Relaxed structures from a DFT study of these cases:
- tricarbonyl(trimethylenemethane)ruthenium adsorbed on a full inhibitor layer of trimethoxy(propyl)silane (bound by Si(nPr)(OMe)3 + H* → SiC5H13O2* + CH4O; 2.0 per nm²) on amorphous WO3 with 4.1 OH per nm² (a model of tungsten's native oxide)
- the reaction O-H* + Ru(tmm)(CO)3 → O-Ru(CO)3(tmm·H)* (Ru(tmm)(CO)3 = tricarbonyl(trimethylenemethane)ruthenium) at a full inhibitor layer of trimethoxy(propyl)silane (bound by Si(nPr)(OMe)3 + H* → SiC5H13O2* + CH4O; 2.0 per nm²) on amorphous WO3 with 4.1 OH per nm² (a model of tungsten's native oxide)
- the reaction [C5H13O2Si]* + Ru(tmm)(CO)3 → [C5H13O2Si]Ru(tmm)(CO)2* + CO (Ru(tmm)(CO)3 = tricarbonyl(trimethylenemethane)ruthenium) at a full inhibitor layer of trimethoxy(propyl)silane (bound by Si(nPr)(OMe)3 + H* → SiC5H13O2* + CH4O; 2.0 per nm²) on amorphous WO3 with 4.1 OH per nm² (a model of tungsten's native oxide)
- the reaction Ru(tmm)(CO)3 → Ru(tmm)(CO)2* + CO (Ru(tmm)(CO)3 = tricarbonyl(trimethylenemethane)ruthenium) at a full inhibitor layer of trimethoxy(propyl)silane (bound by Si(nPr)(OMe)3 + H* → SiC5H13O2* + CH4O; 2.0 per nm²) on amorphous WO3 with 4.1 OH per nm² (a model of tungsten's native oxide)
- tricarbonyl(trimethylenemethane)ruthenium adsorbed on a full inhibitor layer of trimethoxy(propyl)silane (bound by Si(nPr)(OMe)3 + H* → SiC5H13O2* + CH4O; 2.0 per nm²), less one molecule per cell, on amorphous WO3 with 4.1 OH per nm² (a model of tungsten's native oxide)
- the reaction O-H* + Ru(tmm)(CO)3 → O-Ru(CO)3(tmm·H)* (Ru(tmm)(CO)3 = tricarbonyl(trimethylenemethane)ruthenium) at a full inhibitor layer of trimethoxy(propyl)silane (bound by Si(nPr)(OMe)3 + H* → SiC5H13O2* + CH4O; 2.0 per nm²), less one molecule per cell, on amorphous WO3 with 4.1 OH per nm² (a model of tungsten's native oxide)
- the reaction [C5H13O2Si]* + Ru(tmm)(CO)3 → [C5H13O2Si]Ru(tmm)(CO)2* + CO (Ru(tmm)(CO)3 = tricarbonyl(trimethylenemethane)ruthenium) at a full inhibitor layer of trimethoxy(propyl)silane (bound by Si(nPr)(OMe)3 + H* → SiC5H13O2* + CH4O; 2.0 per nm²), less one molecule per cell, on amorphous WO3 with 4.1 OH per nm² (a model of tungsten's native oxide)
- the reaction Ru(tmm)(CO)3 → Ru(tmm)(CO)2* + CO (Ru(tmm)(CO)3 = tricarbonyl(trimethylenemethane)ruthenium) at a full inhibitor layer of trimethoxy(propyl)silane (bound by Si(nPr)(OMe)3 + H* → SiC5H13O2* + CH4O; 2.0 per nm²), less one molecule per cell, on amorphous WO3 with 4.1 OH per nm² (a model of tungsten's native oxide)

They can include metastable forms and reference structures, such as a clean host or a free molecule. Learned potentials proposed many of the starting structures, and made any amorphous part.

A slab (C15H42O81Si3W24), relaxed in r2SCAN+rVV10 with the first 41 atoms held:
165
Lattice="13 0 0 -6.5 11.2583 0 0 0 30" pbc="T T F"
O 9.265 6.312 6
O 4.03 7.802 6.834
O 5.083 1.396 6.901
O 6.802 7.093 6.995
W 8.525 6.497 7.505
O 9.619 2.319 7.848
W 5.19 7.299 7.954
O -4.59 11.031 8.09
O 8.461 4.839 8.161
O -3.351 7.589 8.39
W 5.209 1.922 8.495
O -0.436 8.037 8.541
O 4.078 3.421 8.591
O 6.772 2.964 8.651
O 0 2.267 8.779
O 4.562 5.848 8.786
O 1.914 5.646 9.039
W 8.707 3.062 9.056
O 5.324 8.605 9.173
O 6.236 0.538 9.312
O -2.498 9.727 9.434
O 3.776 1.086 9.534
O 7.17 6.813 9.628
W -1.751 8.041 9.59
W 3.143 4.679 9.686
W -3.952 10.958 9.659
O -5.116 9.355 10.006
O -2.032 6.262 10.066
O 8.383 1.628 10.191
O 9.856 3.882 10.182
O 2.038 3.284 10.321
W 0.402 2.379 10.408
O 1.269 0.734 10.642
W 6.707 8.163 10.662
O -0.513 4.042 10.75
W 7.045 0.512 11.014
O 11.819 1.503 11.228
O 2.555 7.682 11.188
O 1.342 10.29 11.179
O 3.686 5.254 11.291
O -0.996 8.367 11.286
O 5.667 9.828 11.298
W -1.932 4.948 11.44
O 5.26 7.305 11.617
O 5.383 0.175 11.755
O -3.48 10.344 11.76
O 9.236 5.729 11.992
O 7.732 7.89 12.212
W 5.098 11.233 12.193
O -1.005 6.107 12.432
W 3.582 7.041 12.376
O 3.212 1.61 12.618
O 7.299 1.621 12.559
O 0.579 2.655 12.749
O 3.436 11.004 12.706
O 10.595 3.744 12.787
W 3.882 0.086 12.941
W -0.678 8.195 13.172
O -2.711 7.734 13.305
O 1.036 8.8 13.287
W 8.785 6.801 13.351
O 2.229 6.127 13.499
O 3.627 8.487 13.543
O 6.09 11.23 13.639
O -1.343 9.71 13.73
O 4.557 5.811 13.941
O 7.219 5.918 14.02
O 5.294 0.979 14.223
O 2.585 3.562 14.224
O 6.182 3.512 14.311
W 6.834 1.842 14.388
W 0.757 3.158 14.417
W 2.431 9.805 14.384
O 7.921 0.017 14.485
O 9.699 5.464 14.549
O -3.722 10.799 14.494
O 8.712 2.858 14.576
O -0.724 4.208 14.61
W 10.25 3.718 14.696
O 11.07 1.886 14.787
H -0.722 6.258 14.81
O -0.515 7.208 14.751
W 3.04 5.266 14.971
O -4.663 8.083 14.961
O 3.984 10.562 15.281
O 0.556 1.709 15.439
W 6.124 5.256 15.358
W 11.853 0.479 15.664
W -4.575 9.716 15.674
O 1.934 8.935 15.782
O 1.361 4.531 15.914
O 4.43 4.524 15.992
O 6.783 10.443 16.033
H 2.424 7.551 16.081
O 6.948 1.72 16.237
O 2.814 6.63 16.173
O 5.779 6.899 16.193
H 0.655 5.031 16.395
O 10.514 3.905 16.547
O 7.187 4.624 16.537
H -1.189 10.716 16.453
H -0.338 9.169 16.591
O -3.576 9.697 17.053
C -0.631 10.067 17.133
O -0.663 5.667 17.229
O 11.551 0.879 17.294
H 8.752 5.801 17.54
H 0.626 7.247 17.454
O 4.466 8.782 17.482
Si 5.616 7.653 17.638
O 0.551 10.708 17.626
Si 7.035 1.067 17.757
Si -2.041 4.909 17.777
H -3.121 7.098 17.819
H 5.056 3.326 17.895
O 7.096 8.356 17.852
H -1.285 9.807 17.965
H 9.431 1.391 18.074
C -0.081 6.685 18.06
C -3.403 6.096 18.169
H 2.665 9.476 18.178
H 3.68 5.175 18.366
H -0.848 7.367 18.43
O 5.648 1.437 18.527
C 3.703 9.41 18.506
C 8.535 1.656 18.644
H 8.522 2.753 18.669
H 6.853 10.257 18.664
H 4.082 10.42 18.672
H -0.569 2.316 18.825
C 5.209 2.753 18.812
H 0.4 3.805 18.779
H 0.441 6.232 18.907
H 3.095 6.728 18.877
C 7.242 9.273 18.943
H 5.973 5.674 19.015
C 5.248 6.495 19.043
O -1.647 4.065 19.106
C 3.816 5.946 19.128
H -4.698 9.357 19.174
H 4.26 2.682 19.345
C -0.449 3.308 19.26
H 5.929 3.282 19.447
H 3.752 8.855 19.45
C 9.148 6.166 19.636
H 8.199 6.707 19.678
H 6.711 8.92 19.832
H 8.947 5.157 20.011
H 5.475 7.041 19.969
H 2.04 11.255 20.03
C 8.623 1.088 20.069
H 10.78 1.104 20.231
H -2.635 7.87 20.195
H -0.247 3.215 20.328
H 2.495 4.939 20.537
C 3.492 5.388 20.509
C -2.844 6.854 20.546
H -1.899 6.306 20.575
H 7.76 1.428 20.651
C 9.912 1.477 20.781
H 10.012 2.563 20.841
H 4.211 4.623 20.808
H 3.522 6.178 21.264
H -3.216 6.927 21.569
H 9.948 1.069 21.793

A slab (C22H48O84RuSi3W24), relaxed in r2SCAN+rVV10 with the first 41 atoms held:
182
Lattice="13 0 0 -6.5 11.2583 0 0 0 35" pbc="T T F"
O 9.265 6.312 6
O 4.03 7.802 6.834
O 5.083 1.396 6.901
O 6.802 7.093 6.996
W 8.525 6.497 7.505
O 9.619 2.319 7.848
W 5.19 7.299 7.954
O -4.59 11.031 8.09
O 8.461 4.839 8.161
O -3.351 7.589 8.39
W 5.209 1.922 8.495
O -0.436 8.037 8.541
O 4.078 3.421 8.591
O 6.772 2.964 8.651
O 0 2.267 8.779
O 4.562 5.848 8.786
O 1.914 5.646 9.039
W 8.707 3.062 9.056
O 5.324 8.605 9.173
O 6.236 0.538 9.312
O -2.498 9.727 9.434
O 3.776 1.086 9.534
O 7.17 6.813 9.628
W -1.751 8.041 9.59
W 3.143 4.679 9.686
W -3.952 10.958 9.659
O -5.116 9.355 10.006
O -2.032 6.262 10.066
O 8.383 1.628 10.191
O 9.856 3.882 10.182
O 2.038 3.284 10.321
W 0.402 2.379 10.408
O 1.269 0.734 10.642
W 6.707 8.163 10.662
O -0.513 4.042 10.75
W 7.045 0.512 11.014
O 11.819 1.503 11.228
O 2.555 7.682 11.188
O 1.342 10.29 11.179
O 3.686 5.254 11.291
O -0.996 8.367 11.286
O 5.659 9.83 11.288
W -1.929 4.949 11.44
O 5.265 7.308 11.622
O 5.38 0.184 11.761
O -3.473 10.329 11.751
O 9.25 5.735 11.972
O 7.744 7.903 12.208
W 5.095 11.232 12.188
O -0.995 6.106 12.429
W 3.58 7.041 12.378
O 7.308 1.594 12.585
O 3.192 1.563 12.697
O 0.585 2.666 12.721
O 3.435 11.004 12.714
O 10.589 3.742 12.786
W 3.885 0.038 12.959
W -0.655 8.187 13.167
W 8.795 6.801 13.336
O -2.698 7.73 13.309
O 1.053 8.808 13.292
O 2.234 6.143 13.504
O 3.64 8.49 13.55
O 6.104 11.226 13.621
O -1.323 9.699 13.731
O 4.559 5.788 13.906
O 7.205 5.883 13.921
O 5.311 0.94 14.245
O 2.592 3.577 14.2
O 6.186 3.474 14.318
W 6.843 1.803 14.416
W 0.765 3.175 14.386
W 2.456 9.805 14.399
O 7.942 0.02 14.53
O 9.682 5.452 14.536
O -3.715 10.68 14.492
O 8.721 2.836 14.616
O -0.716 4.22 14.589
W 10.254 3.714 14.696
O -0.491 7.208 14.746
O 11.091 1.887 14.768
H -0.714 6.265 14.837
W 3.059 5.265 14.971
O 8.324 8.003 14.969
W 6.147 5.247 15.288
O 4.005 10.566 15.287
O 0.581 1.723 15.404
W 11.892 0.484 15.638
W -4.571 9.632 15.699
O 1.946 8.934 15.792
O 1.373 4.539 15.899
O 4.454 4.524 15.978
O 6.821 10.457 16.007
O 5.774 6.896 16.098
H 2.428 7.545 16.101
O 2.838 6.631 16.166
O 6.912 1.722 16.296
H 0.677 5.054 16.38
O 10.56 3.918 16.534
O 7.263 4.685 16.456
H -0.369 9.366 16.485
O 3.463 1.595 16.61
H -1.27 10.882 16.671
O -3.536 9.625 17.053
O -0.652 5.744 17.162
C -0.646 10.149 17.189
O 11.635 0.895 17.271
H 0.507 7.431 17.339
C 2.998 2.234 17.413
O 4.46 8.752 17.408
Si 5.628 7.643 17.545
H 8.799 5.674 17.708
O 7.109 8.375 17.704
O 0.548 10.742 17.712
Si 7.176 1.091 17.799
H 9.591 1.333 17.825
Si -1.941 4.889 17.777
H 6.008 3.553 17.96
C -0.084 6.784 17.984
H -3.123 7.007 18.003
H -1.224 9.727 18.01
H 2.712 9.545 18.126
C -3.34 5.976 18.312
H -0.133 2.464 18.423
H 3.745 5.143 18.369
C 3.745 9.41 18.448
C 8.787 1.62 18.507
H 8.807 2.718 18.526
H -0.868 7.378 18.454
H -5.777 10.268 18.562
H 4.192 10.388 18.634
H 0.679 4.016 18.738
O 5.923 1.635 18.773
H 0.552 6.352 18.761
H 3.151 6.713 18.815
C 5.81 3.064 18.914
C 7.253 9.218 18.86
H -3.338 11.224 18.943
O -1.392 4.009 19.02
H 6.046 5.699 18.964
C 5.307 6.508 18.979
C -0.127 3.349 19.061
C 3.879 5.948 19.097
H 4.799 3.284 19.242
H -4.793 9.001 19.33
H 3.754 8.833 19.38
H 6.451 9.045 19.584
H 6.518 3.418 19.67
H 11.217 1.056 19.82
C 9.289 5.948 19.803
C 9.049 1.053 19.912
H 8.333 6.468 19.93
H 5.538 7.077 19.89
H -2.949 9.741 19.944
C -3.012 10.82 19.893
H 2.422 11.225 19.894
H 2.95 2.185 20.086
H 0.057 3.043 20.091
H 9.119 4.914 20.124
H -2.473 7.624 20.407
C 10.418 1.399 20.48
C 3.562 5.454 20.504
H 8.28 1.419 20.594
H 10.531 2.478 20.592
H 2.571 4.997 20.554
C -0.101 10.357 20.641
Ru 5.264 0.594 20.739
H -1.717 6.05 20.656
C -2.665 6.589 20.704
O 0.479 9.36 20.656
H 4.288 4.713 20.847
C 3.31 1.713 20.995
C 3.258 0.293 21.095
H 3.581 6.283 21.217
H 10.555 0.935 21.459
H -2.991 6.598 21.746
C 6.278 1.625 21.948
H 3.243 2.304 21.9
C -2.535 11.015 22.233
H -2.461 9.938 22.332
O 6.803 2.206 22.794
H 3.935 0.305 23.166

A slab (C21H48O83RuSi3W24), relaxed in r2SCAN+rVV10 with the first 41 atoms held:
180
Lattice="13 0 0 -6.5 11.2583 0 0 0 35" pbc="T T F"
O 9.265 6.312 6
O 4.03 7.802 6.834
O 5.083 1.396 6.901
O 6.802 7.093 6.996
W 8.525 6.497 7.505
O 9.619 2.319 7.848
W 5.19 7.299 7.954
O -4.59 11.031 8.09
O 8.461 4.839 8.161
O -3.351 7.589 8.39
W 5.209 1.922 8.495
O -0.436 8.037 8.541
O 4.078 3.421 8.591
O 6.772 2.964 8.651
O 0 2.267 8.779
O 4.562 5.848 8.786
O 1.914 5.646 9.039
W 8.707 3.062 9.056
O 5.324 8.605 9.173
O 6.236 0.538 9.312
O -2.498 9.727 9.434
O 3.776 1.086 9.534
O 7.17 6.813 9.628
W -1.751 8.041 9.59
W 3.143 4.679 9.686
W -3.952 10.958 9.659
O -5.116 9.355 10.006
O -2.032 6.262 10.066
O 8.383 1.628 10.191
O 9.856 3.882 10.182
O 2.038 3.284 10.321
W 0.402 2.379 10.408
O 1.269 0.734 10.642
W 6.707 8.163 10.662
O -0.513 4.042 10.75
W 7.045 0.512 11.014
O 11.819 1.503 11.228
O 2.555 7.682 11.188
O 1.342 10.29 11.179
O 3.686 5.254 11.291
O -0.996 8.367 11.286
O 5.667 9.835 11.296
W -1.93 4.948 11.44
O 5.26 7.311 11.624
O 5.384 0.18 11.754
O -3.481 10.347 11.763
O 9.236 5.728 11.976
O 7.745 7.891 12.194
W 5.108 11.235 12.202
O -1.003 6.107 12.432
W 3.577 7.037 12.378
O 3.215 1.619 12.608
O 7.299 1.621 12.569
O 3.446 11 12.716
O 0.578 2.658 12.75
O 10.591 3.748 12.79
W 3.881 0.095 12.939
W -0.673 8.195 13.172
W 8.785 6.794 13.339
O -2.71 7.722 13.321
O 1.036 8.808 13.296
O 2.233 6.122 13.499
O 3.625 8.484 13.552
O 6.109 11.213 13.642
O -1.352 9.708 13.718
O 4.557 5.791 13.926
O 7.191 5.926 13.973
O 5.298 0.984 14.217
O 2.587 3.557 14.223
O 6.201 3.508 14.338
W 6.842 1.838 14.398
W 0.758 3.161 14.418
W 2.447 9.813 14.389
O 7.929 0.024 14.496
O 9.669 5.452 14.542
O -3.711 10.82 14.503
O 8.721 2.83 14.605
O -0.723 4.214 14.613
W 10.251 3.713 14.702
O 11.095 1.889 14.762
H -0.718 6.264 14.825
O -0.507 7.211 14.751
O 8.267 8.097 14.898
W 3.053 5.256 14.974
W 6.132 5.284 15.343
O 3.991 10.579 15.285
O 0.573 1.707 15.437
W -4.597 9.711 15.637
W 11.868 0.491 15.667
O 1.952 8.952 15.794
O 1.369 4.532 15.916
O 4.446 4.527 15.998
H -0.872 10.664 16.018
O 2.829 6.642 16.15
H 2.423 7.557 16.067
O 6.78 10.436 16.068
O 5.724 6.911 16.17
O 6.912 1.694 16.267
H 0.661 5.033 16.398
O 10.521 3.908 16.542
O 7.268 4.718 16.487
H -0.293 9.101 16.611
C -0.655 10.08 16.914
O -3.616 9.578 17.019
O -0.648 5.674 17.217
O 11.559 0.924 17.283
H 9.031 6.178 17.325
H 0.726 7.173 17.494
O 4.492 8.854 17.461
H -1.567 9.974 17.491
Si 5.548 7.638 17.632
O 0.357 10.708 17.712
Si 7.021 1.052 17.782
Si -2 4.891 17.788
O 7.077 8.188 17.895
H 9.427 1.046 18.044
H 2.615 1.722 17.968
C -0.051 6.674 18.069
C -3.358 6.057 18.225
H 2.709 9.593 18.167
H 4.872 3.541 18.294
H 6.64 3.556 18.298
H 1.997 0.055 18.444
H -2.943 7.049 18.435
H -0.789 7.411 18.382
H 8.766 2.576 18.522
C 3.746 9.492 18.494
C 8.602 1.496 18.603
O 5.738 1.696 18.643
H 3.326 5.284 18.571
H 0.468 3.766 18.702
H 2.912 6.96 18.724
H 4.161 10.484 18.676
C 2.445 0.986 18.75
C 5.758 3.132 18.779
H -0.466 2.27 18.899
H 5.646 5.638 19.043
H 0.391 6.206 18.952
C 5.026 6.538 19.032
O -1.577 4.011 19.077
C 7.384 8.908 19.086
H -4.542 9.083 19.101
H 6.861 9.871 19.103
C -0.356 3.295 19.25
C 3.537 6.18 19.164
H 7.796 6.116 19.32
H 8.553 4.543 19.351
C 8.763 5.616 19.409
H 3.772 8.925 19.43
H 3.11 3.39 19.719
H 5.755 3.381 19.841
H 5.329 7.084 19.937
O -1.732 9.055 19.933
C -1.856 10.204 19.911
H 7.112 8.336 19.978
Ru 4.238 0.762 20.116
C 8.651 1.06 20.075
C 2.28 1.432 20.091
H 1.984 11.237 20.142
H 10.814 0.977 20.236
H -0.112 3.291 20.312
C 2.979 2.613 20.462
H 7.821 1.52 20.622
C 3.137 5.976 20.62
H 10.116 2.51 20.737
H 2.111 5.614 20.718
C 9.964 1.429 20.754
C 9.381 5.941 20.762
H -2.656 5.444 20.884
H -3.453 7.017 20.862
H -4.573 10.68 20.863
C 2.359 0.389 21.087
H 3.792 5.255 21.113
H 3.213 6.918 21.17
H 2.948 2.939 21.494
H 8.731 5.62 21.579
C 5.282 0.936 21.668
H 9.98 1.095 21.793
H 2.321 0.674 22.132
O 5.819 1.034 22.683

A slab (C17H36O82RuSi2W24), relaxed in r2SCAN+rVV10 with the first 41 atoms held:
162
Lattice="13 0 0 -6.5 11.2583 0 0 0 30" pbc="T T F"
O 9.265 6.312 6
O 4.03 7.802 6.834
O 5.083 1.396 6.901
O 6.802 7.093 6.995
W 8.525 6.497 7.505
O 9.619 2.319 7.848
W 5.19 7.299 7.954
O -4.59 11.031 8.09
O 8.461 4.839 8.161
O -3.351 7.589 8.39
W 5.209 1.922 8.495
O -0.436 8.037 8.541
O 4.078 3.421 8.591
O 6.772 2.964 8.651
O 0 2.267 8.779
O 4.562 5.848 8.786
O 1.914 5.646 9.039
W 8.707 3.062 9.056
O 5.324 8.605 9.173
O 6.236 0.538 9.312
O -2.498 9.727 9.434
O 3.776 1.086 9.534
O 7.17 6.813 9.628
W -1.751 8.041 9.59
W 3.143 4.679 9.686
W -3.952 10.958 9.659
O -5.116 9.355 10.006
O -2.032 6.262 10.066
O 8.383 1.628 10.191
O 9.856 3.882 10.182
O 2.038 3.284 10.321
W 0.402 2.379 10.408
O 1.269 0.734 10.642
W 6.707 8.163 10.662
O -0.513 4.042 10.75
W 7.045 0.512 11.014
O 11.819 1.503 11.228
O 2.555 7.682 11.188
O 1.342 10.29 11.179
O 3.686 5.254 11.291
O -0.996 8.367 11.286
O 5.667 9.826 11.298
W -1.93 4.95 11.434
O 5.261 7.299 11.633
O 5.389 0.166 11.762
O -3.487 10.366 11.787
O 9.234 5.726 11.977
O 7.736 7.877 12.193
W 5.106 11.231 12.201
O -1.003 6.105 12.431
W 3.576 7.049 12.378
O 7.283 1.651 12.534
O 3.244 1.652 12.587
O 3.445 11.001 12.705
O 0.589 2.64 12.768
O 10.599 3.746 12.779
W 3.887 0.125 12.949
W -0.693 8.192 13.176
W 8.787 6.792 13.339
O -2.712 7.727 13.31
O 1.024 8.791 13.274
O 2.288 6.094 13.524
O 3.609 8.482 13.549
O 6.098 11.203 13.648
O -1.361 9.702 13.738
O 7.229 5.921 14.021
O 4.589 5.853 14.05
O 5.297 0.971 14.234
O 6.146 3.519 14.274
O 2.58 3.554 14.278
W 6.808 1.906 14.35
W 0.752 3.134 14.438
W 2.387 9.807 14.389
O 7.916 0.029 14.468
O 8.698 2.877 14.547
O 9.698 5.466 14.542
O -3.7 10.914 14.543
O -0.722 4.198 14.622
O 11.055 1.868 14.724
W 10.245 3.713 14.681
H -0.699 6.235 14.781
O -0.521 7.193 14.753
O 8.273 8.178 14.858
W 2.996 5.253 15.067
O 3.953 10.529 15.303
W 6.033 5.522 15.377
O 0.533 1.684 15.458
W -4.641 9.783 15.614
W 11.799 0.48 15.667
O 1.839 8.956 15.778
O 1.345 4.488 15.972
O 4.396 4.613 16.066
H 2.202 7.523 16.1
O 6.7 10.402 16.069
O 6.972 1.835 16.239
O 2.7 6.658 16.202
O 5.983 6.992 16.23
H -1.141 10.503 16.333
H 4.243 1.868 16.533
H 7.152 3.587 16.543
O 10.48 3.86 16.529
H 0.629 4.946 16.494
O 7.092 4.566 16.575
H -0.292 9.075 16.931
O -3.776 9.59 17.067
C -0.673 10.054 17.216
O 11.447 0.95 17.259
H 4.077 8.66 17.325
O -0.613 5.432 17.42
C 4.106 1.75 17.613
H -3.227 6.826 17.655
O 0.424 10.841 17.686
H 3.538 0.835 17.804
Si 6.8 1.203 17.773
Si -2.053 4.716 17.864
H 3.546 2.61 17.983
H -1.427 9.947 17.998
H 8.679 5.539 18.091
H 1.016 6.519 18.067
H 2.701 9.604 18.117
C 3.705 9.201 18.187
O 5.348 1.702 18.301
C -3.335 5.958 18.321
H 6.297 8.63 18.31
C -0.01 6.325 18.382
H -0.559 7.267 18.415
H 0.032 2.907 18.511
H 9.075 1.44 18.61
H 8.206 2.956 18.676
C 8.106 1.881 18.876
O 4.649 5.357 18.914
C 4.655 9.843 19.038
O -1.788 3.744 19.125
C 5.905 9.166 19.165
C -0.648 2.926 19.368
H 0 5.874 19.375
C 4.451 6.392 19.362
H -4.255 8.315 19.475
H -0.981 1.907 19.563
C -3.293 6.406 19.79
H 7.631 7.011 19.881
H 6.629 9.532 19.883
H -2.315 6.832 20.033
C 8.62 7.425 20.095
Ru 4.146 8.13 20.106
H -0.116 3.313 20.24
H 3.123 10.786 20.247
C 4.121 10.366 20.257
C 7.804 1.671 20.367
H 9.595 5.531 20.435
H 7.699 0.6 20.573
H 6.833 2.115 20.602
C 2.331 7.864 20.621
O 1.223 7.758 20.9
H 4.8 10.761 21.002
H 9.856 1.844 21.052
H 8.954 3.349 21.107
H -4.363 7.73 21.143
C 8.875 2.271 21.268
C 4.973 7.775 21.795
H 8.651 2.1 22.322
O 5.501 7.603 22.796

A slab (C17H36O82RuSi2W24), relaxed in r2SCAN+rVV10 with the first 41 atoms held:
162
Lattice="13 0 0 -6.5 11.2583 0 0 0 30" pbc="T T F"
O 9.265 6.312 6
O 4.03 7.802 6.834
O 5.083 1.396 6.901
O 6.802 7.093 6.995
W 8.525 6.497 7.505
O 9.619 2.319 7.848
W 5.19 7.299 7.954
O -4.59 11.031 8.09
O 8.461 4.839 8.161
O -3.351 7.589 8.39
W 5.209 1.922 8.495
O -0.436 8.037 8.541
O 4.078 3.421 8.591
O 6.772 2.964 8.651
O 0 2.267 8.779
O 4.562 5.848 8.786
O 1.914 5.646 9.039
W 8.707 3.062 9.056
O 5.324 8.605 9.173
O 6.236 0.538 9.312
O -2.498 9.727 9.434
O 3.776 1.086 9.534
O 7.17 6.813 9.628
W -1.751 8.041 9.59
W 3.143 4.679 9.686
W -3.952 10.958 9.659
O -5.116 9.355 10.006
O -2.032 6.262 10.066
O 8.383 1.628 10.191
O 9.856 3.882 10.182
O 2.038 3.284 10.321
W 0.402 2.379 10.408
O 1.269 0.734 10.642
W 6.707 8.163 10.662
O -0.513 4.042 10.75
W 7.045 0.512 11.014
O 11.819 1.503 11.228
O 2.555 7.682 11.188
O 1.342 10.29 11.179
O 3.686 5.254 11.291
O -0.996 8.367 11.286
O 5.672 9.826 11.303
W -1.932 4.948 11.435
O 5.259 7.3 11.635
O 5.389 0.166 11.759
O -3.487 10.365 11.779
O 9.23 5.724 11.974
O 7.731 7.875 12.197
W 5.107 11.232 12.201
O -1.005 6.101 12.43
W 3.575 7.053 12.381
O 7.281 1.663 12.523
O 3.233 1.655 12.578
O 3.447 10.999 12.706
O 0.59 2.651 12.775
O 10.592 3.741 12.78
W 3.881 0.131 12.942
W -0.7 8.198 13.177
W 8.787 6.79 13.339
O -2.712 7.726 13.297
O 1.022 8.799 13.292
O 2.29 6.093 13.524
O 3.601 8.483 13.555
O 6.096 11.221 13.65
O -1.369 9.704 13.736
O 7.235 5.919 14.033
O 4.591 5.864 14.069
O 5.292 0.983 14.204
W 6.798 1.917 14.336
O 6.132 3.53 14.269
O 2.581 3.563 14.301
W 0.751 3.144 14.446
W 2.377 9.816 14.39
O 7.935 0.053 14.452
O 9.7 5.463 14.532
O -3.705 10.921 14.53
O 8.68 2.878 14.564
O -0.729 4.2 14.626
W 10.238 3.704 14.683
O -0.532 7.188 14.748
O 11.045 1.874 14.755
H -0.698 6.228 14.753
O -4.703 8.173 14.871
W 2.994 5.27 15.079
O 3.963 10.532 15.302
W 6.039 5.51 15.389
O 0.531 1.693 15.461
W -4.624 9.786 15.615
W 11.806 0.474 15.677
O 1.839 9.004 15.809
O 1.332 4.515 15.975
O 4.387 4.631 16.086
H 2.201 7.556 16.101
O 6.711 10.398 16.059
O 6.908 1.808 16.239
O 2.692 6.686 16.198
O 6.016 6.98 16.248
H 3.89 1.868 16.283
O 10.463 3.896 16.53
H 0.618 4.979 16.488
H 7.101 3.55 16.606
O 7.076 4.532 16.582
O -0.452 10.695 16.837
H 9.099 6.301 16.85
H -0.804 8.687 16.909
O -3.763 9.617 17.072
O 11.465 0.923 17.278
H 4.352 8.557 17.318
C 3.743 1.766 17.362
O -0.637 5.469 17.447
Si 6.322 0.896 17.5
H 3.099 0.904 17.557
C -0.617 9.509 17.603
H 3.257 2.671 17.731
Si -2.18 4.928 17.774
C -3.416 6.296 17.832
H -2.897 7.26 17.898
H 0.858 6.749 18.049
O 4.974 1.611 18.057
H 2.969 9.461 18.131
C 3.982 9.08 18.191
H 0.294 9.285 18.169
H 6.572 8.575 18.286
H -1.464 9.593 18.29
C 0.009 6.227 18.49
H 8.445 0.395 18.602
H 8.505 2.819 18.622
H 7.641 6.751 18.639
C 7.527 0.917 18.895
H -0.297 3.193 18.939
O 4.971 5.223 18.942
C 8.529 6.196 18.948
H -0.676 6.96 18.923
C 4.919 9.74 19.045
H 8.201 5.161 19.069
O -2.154 4.13 19.18
C 6.184 9.086 19.157
H 0.361 5.562 19.28
H 11.359 2.137 19.393
C 7.859 2.343 19.368
H 6.943 2.941 19.414
C 4.776 6.267 19.367
C -1.208 3.125 19.542
H 7.091 0.343 19.723
H 6.913 9.459 19.866
Ru 4.45 8.008 20.101
H -3.681 7.791 20.178
C 9.036 6.739 20.275
C 4.38 10.244 20.269
H 3.375 10.645 20.271
H -0.954 3.264 20.594
H -3.088 6.184 20.62
C 2.639 7.704 20.603
H 9.46 1.775 20.717
C 8.547 2.373 20.726
O 1.529 7.576 20.866
H 8.819 3.392 21.009
H 5.057 10.649 21.012
H 8.27 6.669 21.051
H 7.89 1.966 21.499
C 5.272 7.665 21.794
O 5.785 7.498 22.804
